Relaxed structures from a DFT study of these cases:
- tetrakis(dimethylamido)molybdenum adsorbed on a full inhibitor layer of acetic acid (bound by AcOH → C2H3O2* + ½ H2; 7.4 per nm²) on bare W(110)
- the reaction Mo(NMe2)4 → C8H23MoN4* + H* (by C-H scission; Mo(NMe2)4 = tetrakis(dimethylamido)molybdenum) at a full inhibitor layer of acetic acid (bound by AcOH → C2H3O2* + ½ H2; 7.4 per nm²) on bare W(110)
- the reaction Mo(NMe2)4 → Mo(NMe2)3* + NMe2* (Mo(NMe2)4 = tetrakis(dimethylamido)molybdenum) at a full inhibitor layer of acetic acid (bound by AcOH → C2H3O2* + ½ H2; 7.4 per nm²) on bare W(110)
- the reaction [C2H3O2]* + Mo(NMe2)4 → NMe2* + [C2H3O2]Mo(NMe2)3* (Mo(NMe2)4 = tetrakis(dimethylamido)molybdenum) at a full inhibitor layer of acetic acid (bound by AcOH → C2H3O2* + ½ H2; 7.4 per nm²) on bare W(110)
- tetrakis(dimethylamido)molybdenum adsorbed on a full inhibitor layer of acetic acid (bound by AcOH → C2H3O2* + ½ H2; 7.4 per nm²), less one molecule per cell, on bare W(110)
- the reaction Mo(NMe2)4 → C8H23MoN4* + H* (by C-H scission; Mo(NMe2)4 = tetrakis(dimethylamido)molybdenum) at a full inhibitor layer of acetic acid (bound by AcOH → C2H3O2* + ½ H2; 7.4 per nm²), less one molecule per cell, on bare W(110)
- the reaction Mo(NMe2)4 → Mo(NMe2)3* + NMe2* (Mo(NMe2)4 = tetrakis(dimethylamido)molybdenum) at a full inhibitor layer of acetic acid (bound by AcOH → C2H3O2* + ½ H2; 7.4 per nm²), less one molecule per cell, on bare W(110)
- the reaction [C2H3O2]* + Mo(NMe2)4 → NMe2* + [C2H3O2]Mo(NMe2)3* (Mo(NMe2)4 = tetrakis(dimethylamido)molybdenum) at a full inhibitor layer of acetic acid (bound by AcOH → C2H3O2* + ½ H2; 7.4 per nm²), less one molecule per cell, on bare W(110)

They can include metastable forms and reference structures, such as a clean host or a free molecule. Learned potentials proposed many of the starting structures, and made any amorphous part.

A slab (C28H54MoN4O20W84), relaxed in r2SCAN+rVV10 with the first 42 atoms held:
191
Lattice="12.9382 0 0 -5.9863 11.47 0 0 0 32.5" pbc="T T F"
W 3.862 0.273 6
W 11.586 0.819 6
W 6.373 1.365 6
W 1.159 1.912 6
W 8.883 2.458 6
W 3.669 3.004 6
W -1.545 3.55 6
W 6.179 4.096 6
W 0.965 4.643 6
W 8.69 5.189 6
W 3.476 5.735 6
W -1.738 6.281 6
W 5.986 6.827 6
W 0.772 7.374 6
W 8.497 7.92 6
W 3.283 8.466 6
W -1.931 9.012 6
W 5.793 9.558 6
W 0.579 10.104 6
W -4.635 10.651 6
W 3.09 11.197 6
W 0 0 8.235
W 7.724 0.546 8.235
W 2.51 1.092 8.235
W 10.235 1.639 8.235
W 5.021 2.185 8.235
W -0.193 2.731 8.235
W 7.531 3.277 8.235
W 2.317 3.823 8.235
W 10.042 4.37 8.235
W 4.828 4.916 8.235
W -0.386 5.462 8.235
W 7.338 6.008 8.235
W 2.124 6.554 8.235
W -3.09 7.101 8.235
W 4.635 7.647 8.235
W -0.579 8.193 8.235
W 7.145 8.739 8.235
W 1.931 9.285 8.235
W -3.283 9.832 8.235
W 4.441 10.378 8.235
W -0.772 10.924 8.235
W 6.189 4.111 10.442
W 3.086 11.198 10.448
W 3.85 0.259 10.462
W 11.593 0.809 10.465
W 6.37 1.367 10.463
W 1.156 1.913 10.474
W 8.889 2.456 10.458
W 3.676 3.009 10.457
W -1.551 3.55 10.468
W 0.972 4.636 10.468
W 8.688 5.187 10.473
W 3.479 5.736 10.472
W -1.733 6.277 10.465
W 5.983 6.83 10.47
W 0.769 7.373 10.478
W 8.497 7.914 10.478
W 3.276 8.468 10.458
W -1.929 9.011 10.467
W 5.793 9.559 10.463
W 0.569 10.109 10.472
W -4.63 10.649 10.475
W 5.011 2.24 12.549
W 7.74 0.558 12.674
W 2.486 1.095 12.688
W 10.229 1.638 12.653
W -0.179 2.723 12.668
W 7.486 3.255 12.653
W 2.306 3.849 12.705
W 10.058 4.361 12.687
W 4.78 4.911 12.691
W -0.411 5.466 12.666
W 7.345 5.949 12.67
W 2.1 6.567 12.667
W -3.145 7.11 12.685
W 4.673 7.657 12.657
W -0.606 8.196 12.682
W 7.2 8.683 12.684
W 1.951 9.281 12.651
W -3.275 9.846 12.671
W 4.438 10.357 12.67
W -0.731 10.897 12.711
W 6.939 11.453 12.678
H 4.24 0.903 13.552
O 7.612 0.419 14.738
O 10.301 1.842 14.718
O 7.415 3.379 14.741
O -0.49 5.679 14.745
O 4.725 7.462 14.717
O 1.936 9.065 14.727
O 4.62 10.453 14.734
O 2.324 0.866 14.795
O 0.015 2.881 14.769
O 2.062 3.766 14.755
O 10.099 4.065 14.792
O 4.716 5.229 14.795
O 7.366 5.607 14.786
O 2.077 6.838 14.772
O -3.475 7.316 14.761
O -0.728 7.896 14.767
O 7.502 8.438 14.773
O -3.253 10.141 14.767
O -0.411 10.976 14.846
O 6.693 11.275 14.767
C 10.259 2.937 15.347
C 4.752 6.367 15.347
C -0.731 6.767 15.341
C 8.487 7.879 15.343
C 1.983 7.964 15.343
C 5.647 10.859 15.346
C 1.021 3.37 15.357
C 7.41 4.481 15.359
C -3.493 11.225 15.371
C 0.649 11.411 15.381
H 4.602 1.424 16.377
H 4.341 3.273 16.381
C 10.4 2.836 16.836
C 1.019 3.514 16.847
H -2.072 6.179 16.836
C 4.88 6.478 16.832
C -1.105 6.685 16.789
C 8.519 7.875 16.841
C 1.876 8.038 16.836
C 5.614 10.799 16.843
C 4.436 2.339 16.93
C 7.509 4.411 16.853
C -3.578 11.184 16.865
C 0.782 11.392 16.875
H 5.866 6.895 17.049
H 11.213 2.147 17.057
H 1.402 4.506 17.095
H 8.543 4.612 17.138
H 0.928 8.515 17.084
H 5.788 9.763 17.149
H 1.705 10.876 17.138
H 6.846 0.95 17.237
H 7.24 3.41 17.184
H 8.534 6.847 17.203
H 4.148 7.178 17.222
H -1.197 7.678 17.223
H -3.5 8.355 17.172
H 2.67 8.677 17.227
H -4.384 10.512 17.16
H 4.626 11.093 17.197
H 2.223 0.711 17.256
H 9.485 2.409 17.255
H 1.703 2.779 17.278
H 0.025 3.38 17.261
H 10.594 3.807 17.289
H 6.881 5.149 17.338
H 4.771 5.513 17.312
H -0.382 6.088 17.345
H 1.924 7.052 17.292
H 7.659 8.398 17.255
H -2.641 10.79 17.275
H -0.075 10.905 17.34
H 6.382 11.436 17.278
N 4.283 2.285 18.234
H 3.374 4.194 18.309
C 4.066 3.584 18.893
H 5.017 4.113 18.999
H -2.332 8.66 19.05
H 0.097 9.09 19.082
H 6.679 2.551 19.164
H 1.441 0.272 19.444
Mo 4.202 0.873 19.711
H -3.429 9.865 19.737
C -2.439 9.418 19.839
N -1.4 10.421 19.756
H 0.692 10.594 19.801
H 3.649 3.443 19.891
C -0.083 9.831 19.875
H 0.773 1.787 20.064
H 7.787 1.584 20.152
C 6.885 2.219 20.18
C 1.355 0.894 20.341
N 5.749 1.502 20.723
H 7.138 3.098 20.793
H -2.405 8.891 20.804
H 0.03 9.31 20.837
N 2.667 1.242 20.853
H 0.77 0.326 21.079
H 2.067 3.093 21.694
C 2.585 2.158 21.968
H 6.905 0.38 22.1
C 6.024 1.041 22.07
H 3.583 2.411 22.324
H 5.169 0.488 22.461
H 6.236 1.884 22.746
H 2.022 1.715 22.802

A slab (C28H54MoN4O20W84), relaxed in r2SCAN+rVV10 with the first 42 atoms held:
191
Lattice="12.9382 0 0 -5.9863 11.47 0 0 0 32.5" pbc="T T F"
W 3.862 0.273 6
W 11.586 0.819 6
W 6.373 1.365 6
W 1.159 1.912 6
W 8.883 2.458 6
W 3.669 3.004 6
W -1.545 3.55 6
W 6.179 4.096 6
W 0.965 4.643 6
W 8.69 5.189 6
W 3.476 5.735 6
W -1.738 6.281 6
W 5.986 6.827 6
W 0.772 7.374 6
W 8.497 7.92 6
W 3.283 8.466 6
W -1.931 9.012 6
W 5.793 9.558 6
W 0.579 10.104 6
W -4.635 10.651 6
W 3.09 11.197 6
W 0 0 8.235
W 7.724 0.546 8.235
W 2.51 1.092 8.235
W 10.235 1.639 8.235
W 5.021 2.185 8.235
W -0.193 2.731 8.235
W 7.531 3.277 8.235
W 2.317 3.823 8.235
W 10.042 4.37 8.235
W 4.828 4.916 8.235
W -0.386 5.462 8.235
W 7.338 6.008 8.235
W 2.124 6.554 8.235
W -3.09 7.101 8.235
W 4.635 7.647 8.235
W -0.579 8.193 8.235
W 7.145 8.739 8.235
W 1.931 9.285 8.235
W -3.283 9.832 8.235
W 4.441 10.378 8.235
W -0.772 10.924 8.235
W 6.189 4.112 10.437
W 3.088 11.196 10.448
W 3.849 0.258 10.46
W 11.592 0.809 10.466
W 6.37 1.366 10.46
W 1.155 1.913 10.472
W 8.891 2.455 10.456
W 3.675 3.01 10.455
W -1.55 3.551 10.466
W 0.972 4.637 10.468
W 8.687 5.188 10.472
W 3.479 5.738 10.473
W -1.733 6.277 10.465
W 5.983 6.83 10.475
W 0.77 7.373 10.479
W 8.495 7.914 10.48
W 3.278 8.467 10.461
W -1.929 9.01 10.466
W 5.792 9.557 10.465
W 0.569 10.108 10.47
W -4.631 10.648 10.475
W 5.011 2.24 12.541
W 7.489 3.254 12.641
W 7.741 0.555 12.669
W 2.484 1.094 12.684
W 10.23 1.642 12.659
W -0.181 2.724 12.667
W 2.304 3.853 12.703
W 10.056 4.364 12.681
W 4.781 4.91 12.687
W -0.411 5.465 12.667
W 7.346 5.943 12.68
W 2.099 6.57 12.674
W -3.145 7.111 12.685
W 4.677 7.654 12.674
W -0.606 8.196 12.684
W 7.201 8.679 12.691
W 1.95 9.284 12.654
W -3.276 9.846 12.676
W 4.439 10.356 12.673
W -0.733 10.894 12.706
W 6.939 11.453 12.678
H 4.237 0.899 13.534
O 7.598 0.434 14.721
O 10.29 1.87 14.73
O 7.4 3.343 14.715
O -0.491 5.675 14.741
O 4.722 7.432 14.737
O 1.93 9.08 14.723
O 4.621 10.464 14.735
O 2.337 0.873 14.785
O 0.033 2.845 14.754
O 2.075 3.734 14.751
O 10.076 4.091 14.771
O 4.701 5.201 14.776
O 7.352 5.569 14.809
O 2.071 6.855 14.778
O -3.47 7.305 14.758
O -0.727 7.892 14.763
O 7.51 8.429 14.778
O -3.247 10.15 14.767
O -0.427 11.002 14.831
O 6.695 11.279 14.758
C 10.229 2.972 15.346
C -0.731 6.763 15.34
C 8.494 7.865 15.347
C 1.98 7.984 15.347
C 5.648 10.877 15.345
C 6.6 0.004 15.369
C 1.066 3.265 15.353
C 7.348 4.431 15.359
C 4.717 6.326 15.354
C -3.463 11.24 15.373
C 10.368 2.92 16.836
C 1.106 3.215 16.846
C 7.222 4.282 16.845
C 4.779 6.382 16.847
C -1.087 6.68 16.79
C 8.532 7.858 16.844
C 1.895 8.071 16.841
C 5.618 10.854 16.84
C 6.686 0.112 16.858
H -1.989 6.071 16.864
C -3.491 11.223 16.868
H 6.779 1.167 17.127
H 11.383 2.599 17.069
H 6.177 4.055 17.072
H 5.827 6.46 17.138
H 0.945 8.539 17.105
H 12.35 0.062 17.249
H 9.686 2.171 17.241
H 0.607 2.314 17.2
H 2.134 3.231 17.202
H 7.816 3.434 17.175
H 8.712 6.843 17.197
H 4.274 7.27 17.212
H -1.277 7.667 17.202
H -3.566 8.469 17.175
H 2.688 8.728 17.205
H 5.837 9.836 17.177
H -4.341 10.629 17.208
H -2.581 10.747 17.238
H 1.604 11.074 17.196
H 4.622 11.121 17.192
H 2.414 0.758 17.272
H 10.181 3.89 17.289
H 0.574 4.08 17.251
H 4.355 5.484 17.291
H 1.971 7.092 17.308
H 7.606 8.248 17.263
H -0.178 11.168 17.346
H 7.513 5.177 17.386
H -0.297 6.182 17.354
H 4.37 1.673 17.832
H -0.739 9.501 18.502
C 4.542 2 18.863
H 3.065 4.544 18.924
H 5.543 2.449 18.993
H -2.355 9.516 19.239
H 0.266 0.377 19.33
H 1.191 1.892 19.503
C -1.285 9.524 19.457
N 3.485 2.595 19.573
H 1.095 10.712 19.639
C 3.455 4.009 19.802
C 0.884 0.98 20.009
H 4.459 4.432 19.998
H -1.036 8.593 19.987
N -0.934 10.675 20.266
N 2.062 0.233 20.412
H -4.834 9.8 20.414
Mo 3.914 0.817 20.483
H 2.808 4.254 20.65
C 0.49 10.676 20.556
H 0.258 1.235 20.876
H 0.773 9.762 21.098
C -4.287 10.471 21.092
H 6.737 0.067 21.174
H -3.396 9.944 21.439
H 4.7 3.538 21.872
H -4.936 10.664 21.958
N 4.501 1.479 22.216
C 4.674 2.835 22.698
H -1.53 10.978 22.952
C 4.582 0.528 23.316
H 5.618 2.921 23.254
H 3.866 3.13 23.384
H 5.561 0.592 23.812
H 3.815 0.725 24.077

A slab (C20H30O20W84), relaxed in r2SCAN+rVV10 with the first 42 atoms held:
154
Lattice="12.9382 0 0 -5.9863 11.47 0 0 0 25" pbc="T T F"
W 3.862 0.273 6
W 11.586 0.819 6
W 6.373 1.365 6
W 1.159 1.912 6
W 8.883 2.458 6
W 3.669 3.004 6
W -1.545 3.55 6
W 6.179 4.096 6
W 0.965 4.643 6
W 8.69 5.189 6
W 3.476 5.735 6
W -1.738 6.281 6
W 5.986 6.827 6
W 0.772 7.374 6
W 8.497 7.92 6
W 3.283 8.466 6
W -1.931 9.012 6
W 5.793 9.558 6
W 0.579 10.104 6
W -4.635 10.651 6
W 3.09 11.197 6
W 0 0 8.235
W 7.724 0.546 8.235
W 2.51 1.092 8.235
W 10.235 1.639 8.235
W 5.021 2.185 8.235
W -0.193 2.731 8.235
W 7.531 3.277 8.235
W 2.317 3.823 8.235
W 10.042 4.37 8.235
W 4.828 4.916 8.235
W -0.386 5.462 8.235
W 7.338 6.008 8.235
W 2.124 6.554 8.235
W -3.09 7.101 8.235
W 4.635 7.647 8.235
W -0.579 8.193 8.235
W 7.145 8.739 8.235
W 1.931 9.285 8.235
W -3.283 9.832 8.235
W 4.441 10.378 8.235
W -0.772 10.924 8.235
W 6.185 4.105 10.446
W 3.092 11.197 10.449
W 3.849 0.258 10.45
W 11.592 0.812 10.468
W 6.369 1.365 10.459
W 1.153 1.918 10.469
W 8.889 2.455 10.458
W 3.673 3.007 10.457
W -1.551 3.553 10.469
W 0.972 4.64 10.47
W 8.685 5.187 10.473
W 3.479 5.737 10.475
W -1.732 6.279 10.465
W 5.983 6.828 10.475
W 0.774 7.375 10.482
W 8.496 7.914 10.479
W 3.281 8.468 10.464
W -1.928 9.011 10.458
W 5.794 9.56 10.465
W 0.575 10.109 10.464
W -4.63 10.652 10.469
W 4.993 2.206 12.547
W 7.491 3.256 12.649
W 7.736 0.549 12.664
W 2.52 1.097 12.664
W 10.226 1.641 12.662
W -0.183 2.729 12.672
W 2.303 3.845 12.7
W 10.049 4.364 12.68
W 4.781 4.914 12.691
W -0.411 5.479 12.67
W 7.344 5.94 12.679
W 2.104 6.572 12.679
W -3.141 7.123 12.677
W 4.68 7.649 12.672
W -0.603 8.21 12.681
W 7.21 8.69 12.681
W 1.956 9.289 12.66
W -3.258 9.869 12.672
W 4.454 10.362 12.679
W -0.753 10.931 12.676
W 6.951 11.462 12.679
O 7.578 0.445 14.734
O 10.292 1.87 14.73
O 7.397 3.353 14.725
O -0.494 5.701 14.745
O 4.732 7.435 14.742
O 1.925 9.094 14.723
O 4.666 10.473 14.74
O 2.528 0.903 14.753
O 0.032 2.857 14.762
O 2.078 3.739 14.755
O 10.082 4.092 14.779
O 4.708 5.202 14.785
O 7.364 5.582 14.806
O 2.078 6.87 14.787
O -3.465 7.325 14.757
O -0.718 7.921 14.766
O 7.519 8.454 14.763
O -3.186 10.161 14.757
O -0.526 11.218 14.761
O 6.736 11.307 14.767
C 6.528 0.109 15.346
C 10.241 2.972 15.348
C -0.725 6.792 15.342
C 8.497 7.888 15.338
C 1.063 3.288 15.356
C 7.368 4.446 15.361
C 4.721 6.33 15.359
C 1.986 8.001 15.352
C 5.692 10.889 15.35
C -3.287 11.272 15.352
C 6.525 0.203 16.839
C 10.4 2.909 16.835
C -1.072 6.712 16.796
C 8.516 7.895 16.836
C 1.915 8.104 16.845
C 5.661 10.843 16.846
C -3.211 11.289 16.846
C 1.089 3.256 16.852
C 7.285 4.317 16.852
H -1.974 6.104 16.877
C 4.769 6.388 16.853
H 6.165 1.197 17.123
H 11.394 2.517 17.051
H 6.24 4.143 17.118
H 0.967 8.572 17.112
H 7.536 0.08 17.222
H 3.087 0.8 17.197
H 0.873 2.243 17.197
H 9.677 2.204 17.25
H 7.854 3.449 17.173
H 2.063 3.572 17.218
H 0.314 3.915 17.245
H 5.815 6.407 17.16
H 8.81 6.916 17.209
H 4.309 7.304 17.208
H -1.259 7.701 17.209
H 7.546 8.183 17.236
H -3.669 8.609 17.17
H 2.708 8.77 17.191
H 5.838 9.812 17.163
H -2.516 10.525 17.191
H 4.674 11.14 17.198
H 12.413 0.016 17.274
H 10.281 3.887 17.295
H 4.288 5.517 17.295
H 1.998 7.132 17.324
H -0.132 10.933 17.271
H -4.199 11.068 17.257
H 7.632 5.208 17.366
H -0.277 6.215 17.352

A slab (C28H54MoN4O20W84, net moment 1 μB), relaxed in r2SCAN+rVV10 with the first 42 atoms held:
191
Lattice="12.9382 0 0 -5.9863 11.47 0 0 0 32.5" pbc="T T F"
W 3.862 0.273 6
W 11.586 0.819 6
W 6.373 1.365 6
W 1.159 1.912 6
W 8.883 2.458 6
W 3.669 3.004 6
W -1.545 3.55 6
W 6.179 4.096 6
W 0.965 4.643 6
W 8.69 5.189 6
W 3.476 5.735 6
W -1.738 6.281 6
W 5.986 6.827 6
W 0.772 7.374 6
W 8.497 7.92 6
W 3.283 8.466 6
W -1.931 9.012 6
W 5.793 9.558 6
W 0.579 10.104 6
W -4.635 10.651 6
W 3.09 11.197 6
W 0 0 8.235
W 7.724 0.546 8.235
W 2.51 1.092 8.235
W 10.235 1.639 8.235
W 5.021 2.185 8.235
W -0.193 2.731 8.235
W 7.531 3.277 8.235
W 2.317 3.823 8.235
W 10.042 4.37 8.235
W 4.828 4.916 8.235
W -0.386 5.462 8.235
W 7.338 6.008 8.235
W 2.124 6.554 8.235
W -3.09 7.101 8.235
W 4.635 7.647 8.235
W -0.579 8.193 8.235
W 7.145 8.739 8.235
W 1.931 9.285 8.235
W -3.283 9.832 8.235
W 4.441 10.378 8.235
W -0.772 10.924 8.235
W 6.189 4.112 10.438
W 3.088 11.196 10.448
W 3.849 0.258 10.46
W 11.592 0.809 10.466
W 6.37 1.367 10.46
W 1.155 1.913 10.472
W 8.891 2.455 10.456
W 3.675 3.01 10.456
W -1.55 3.551 10.466
W 0.972 4.638 10.468
W 8.687 5.188 10.472
W 3.479 5.738 10.473
W -1.733 6.277 10.465
W 5.982 6.83 10.475
W 0.77 7.373 10.479
W 8.495 7.914 10.48
W 3.278 8.467 10.462
W -1.929 9.01 10.467
W 5.792 9.557 10.466
W 0.569 10.108 10.471
W -4.631 10.648 10.475
W 5.012 2.24 12.542
W 7.489 3.254 12.641
W 7.742 0.555 12.667
W 2.485 1.094 12.683
W 10.229 1.643 12.658
W -0.181 2.725 12.667
W 2.304 3.853 12.703
W 10.056 4.365 12.681
W 4.781 4.909 12.688
W -0.411 5.465 12.667
W 7.346 5.944 12.679
W 2.099 6.57 12.674
W -3.145 7.111 12.685
W 4.676 7.654 12.674
W -0.607 8.196 12.684
W 7.2 8.679 12.691
W 1.95 9.283 12.654
W -3.276 9.847 12.676
W 4.439 10.356 12.673
W -0.733 10.894 12.706
W 6.94 11.452 12.678
H 4.235 0.901 13.535
O 7.601 0.434 14.722
O 10.289 1.87 14.731
O 7.4 3.343 14.717
O -0.491 5.675 14.743
O 4.72 7.432 14.739
O 1.929 9.08 14.726
O 4.622 10.465 14.737
O 2.339 0.875 14.788
O 0.032 2.844 14.756
O 2.075 3.734 14.752
O 10.075 4.092 14.772
O 4.7 5.2 14.778
O 7.352 5.569 14.811
O 2.07 6.854 14.779
O -3.471 7.305 14.761
O -0.728 7.892 14.766
O 7.509 8.43 14.78
O -3.247 10.151 14.77
O -0.426 11.001 14.834
O 6.696 11.281 14.76
C 10.228 2.972 15.346
C -0.732 6.763 15.34
C 8.492 7.865 15.347
C 1.979 7.982 15.348
C 5.648 10.879 15.345
C 6.604 0.001 15.369
C 1.066 3.266 15.353
C 7.347 4.431 15.36
C 4.715 6.326 15.355
C -3.46 11.242 15.374
C 10.365 2.92 16.836
C 1.105 3.218 16.846
C 7.219 4.282 16.846
C 4.775 6.383 16.848
C -1.092 6.678 16.79
C 8.528 7.856 16.845
C 1.892 8.068 16.842
C 5.619 10.857 16.84
C 6.695 0.102 16.859
H -1.992 6.065 16.861
C -3.482 11.226 16.87
H 6.794 1.155 17.133
H 11.382 2.604 17.071
H 6.173 4.058 17.071
H 5.823 6.457 17.142
H 0.94 8.533 17.105
H 12.345 0.074 17.247
H 9.686 2.167 17.241
H 0.61 2.315 17.201
H 2.134 3.237 17.2
H 7.811 3.432 17.176
H 0.57 4.082 17.25
H 8.709 6.841 17.197
H 4.273 7.274 17.211
H -1.288 7.665 17.2
H -3.571 8.468 17.178
H 2.684 8.724 17.209
H 5.849 9.842 17.179
H -4.331 10.632 17.214
H -2.57 10.751 17.235
H 1.612 11.058 17.19
H 4.621 11.117 17.192
H 2.424 0.762 17.272
H 10.174 3.889 17.29
H 4.346 5.487 17.293
H 1.967 7.087 17.307
H 7.6 8.243 17.263
H -0.169 11.157 17.346
H 7.512 5.177 17.387
H -0.301 6.184 17.356
H 4.408 1.642 17.873
H -0.781 9.498 18.502
C 4.558 1.983 18.903
H 3.03 4.513 18.956
H 5.556 2.432 19.052
H -2.391 9.524 19.247
H 0.281 0.347 19.333
H 1.194 1.869 19.504
C -1.321 9.516 19.459
N 3.483 2.567 19.591
H 1.064 10.703 19.608
C 3.434 3.982 19.829
C 0.887 0.959 20.014
H 4.431 4.417 20.022
H -1.081 8.577 19.979
N -0.949 10.653 20.279
N 2.063 0.223 20.436
H -4.821 9.786 20.435
Mo 3.915 0.805 20.517
C 0.48 10.65 20.538
H 2.787 4.211 20.68
H 0.251 1.217 20.873
H 0.773 9.726 21.056
C -4.282 10.46 21.117
H 6.743 0.029 21.166
H -3.391 9.935 21.469
H 4.702 3.542 21.879
H -4.935 10.651 21.979
N 4.504 1.488 22.242
C 4.671 2.847 22.712
H -1.532 10.989 22.983
C 4.578 0.541 23.345
H 5.611 2.94 23.272
H 3.858 3.147 23.388
H 5.554 0.607 23.845
H 3.805 0.741 24.099
